Relaxed crystal structures

Ta4Si3 (Pnma), relaxed in r2SCAN:
{"group": "Pnma", "cell": {"a": 6.605, "b": 19.677, "c": 6.708}, "sites": [["Ta", "8d", 0.3343, 0.1622, -0.0011], ["Ta", "8d", -0.0053, 0.058, 0.1692], ["Ta", "8d", 0.6633, 0.0797, 0.8254], ["Ta", "4c", 0.0036, 0.25, 0.1753], ["Ta", "4c", 0.6614, 0.25, 0.8416], ["Si", "8d", 0.2046, 0.1571, 0.3618], ["Si", "8d", 0.9599, 0.1635, 0.8814], ["Si", "8d", 0.3278, 0.0246, 0.9666]]}

Ta4Si3 (I4/mcm), relaxed in r2SCAN:
{"group": "I4/mcm", "cell": {"a": 6.584, "c": 50.254}, "sites": [["Ta", "16l", 0.1665, 0.6665, 0.0378], ["Ta", "8f", 0, 0, 0.0754], ["Ta", "16l", 0.1642, 0.6642, 0.1093], ["Ta", "16l", 0.3348, 0.8348, 0.1562], ["Ta", "8f", 0, 0, 0.1915], ["Ta", "16l", 0.335, 0.835, 0.2265], ["Si", "8f", 0, 0, 0.0223], ["Si", "8h", 0.3683, 0.8683, 0], ["Si", "16l", 0.3709, 0.8709, 0.0741], ["Si", "8f", 0, 0, 0.1328], ["Si", "16l", 0.1296, 0.6296, 0.1913], ["Si", "4a", 0, 0, 0.25]]}

Ta4Si3 (Cmcm), relaxed in r2SCAN:
{"group": "Cmcm", "cell": {"a": 3.585, "b": 9.489, "c": 12.917}, "sites": [["Ta", "4a", 0, 0, 0], ["Ta", "4c", 0, 0.0301, 0.25], ["Ta", "8f", 0, 0.315, 0.1066], ["Si", "4c", 0, 0.7597, 0.25], ["Si", "8f", 0, 0.6069, 0.109]]}

Ta4Si3 (P-31m), relaxed in r2SCAN:
{"group": "P-31m", "cell": {"a": 7.714, "c": 10.584}, "sites": [["Ta", "2c", "1/3", "2/3", 0], ["Ta", "2d", "1/3", "2/3", 0.5], ["Ta", "4h", "1/3", "2/3", 0.2513], ["Ta", "6k", 0.2735, 0, 0.1243], ["Ta", "6k", 0.7383, 0, 0.3828], ["Si", "6k", 0.6046, 0, 0.1288], ["Si", "6k", 0.3957, 0, 0.3768], ["Si", "1a", 0, 0, 0], ["Si", "2e", 0, 0, 0.2502]]}

Ta4Si3 (Fmmm), relaxed in r2SCAN:
{"group": "Fmmm", "cell": {"a": 8.611, "b": 5.021, "c": 81.379}, "sites": [["Ta", "8g", 0.3357, 0, 0], ["Ta", "8i", 0, 0, 0.0175], ["Ta", "8i", 0, 0, 0.5364], ["Ta", "16n", 0.3358, 0, 0.5539], ["Ta", "8i", 0, 0, 0.5715], ["Ta", "8i", 0, 0, 0.0904], ["Ta", "16n", 0.336, 0, 0.1079], ["Ta", "8i", 0, 0, 0.1252], ["Ta", "8i", 0, 0, 0.6445], ["Ta", "16n", 0.3386, 0, 0.6616], ["Ta", "8i", 0, 0, 0.6794], ["Ta", "8i", 0, 0, 0.2058], ["Ta", "8i", 0, 0, 0.7364], ["Si", "16j", 0.25, 0.25, 0.027], ["Si", "16j", 0.25, 0.25, 0.0809], ["Si", "16j", 0.25, 0.25, 0.1348], ["Si", "16j", 0.25, 0.25, 0.1878], ["Si", "16n", 0.3485, 0, 0.2102], ["Si", "16n", 0.3406, 0, 0.7354]]}

Ta4Si3 (P4/mbm), relaxed in r2SCAN:
{"group": "P4/mbm", "cell": {"a": 6.517, "c": 15.323}, "sites": [["Ta", "4e", 0, 0, 0.1176], ["Ta", "4g", 0.1708, 0.6708, 0], ["Ta", "8k", 0.1656, 0.6656, 0.2326], ["Ta", "8k", 0.3303, 0.8303, 0.3876], ["Si", "2b", 0, 0, 0.5], ["Si", "4e", 0, 0, 0.3079], ["Si", "4h", 0.1296, 0.6296, 0.5], ["Si", "8k", 0.3714, 0.8714, 0.1168]]}

Ta5Si6 (P4/mbm), relaxed in r2SCAN:
{"group": "P4/mbm", "cell": {"a": 6.715, "c": 7.383}, "sites": [["Ta", "2a", 0, 0, 0], ["Ta", "8k", 0.1652, 0.6652, 0.2463], ["Si", "4e", 0, 0, 0.3477], ["Si", "4g", 0.3715, 0.8715, 0], ["Si", "4h", 0.3691, 0.8691, 0.5]]}

Ta4Si3 (Pbcm), relaxed in r2SCAN:
{"group": "Pbcm", "cell": {"a": 11.504, "b": 6.439, "c": 11.996}, "sites": [["Ta", "4d", 0.0565, 0.2459, 0.25], ["Ta", "4d", 0.3593, 0.7525, 0.25], ["Ta", "8e", 0.1681, 0.5937, 0.1017], ["Ta", "8e", 0.2689, 0.0914, 0.0976], ["Ta", "8e", 0.452, 0.0824, 0.6015], ["Si", "4c", 0.6397, 0.25, 0], ["Si", "4d", 0.1533, 0.8826, 0.25], ["Si", "4d", 0.2751, 0.38, 0.25], ["Si", "4d", 0.4304, 0.1255, 0.25], ["Si", "8e", 0.049, 0.5361, 0.5848]]}
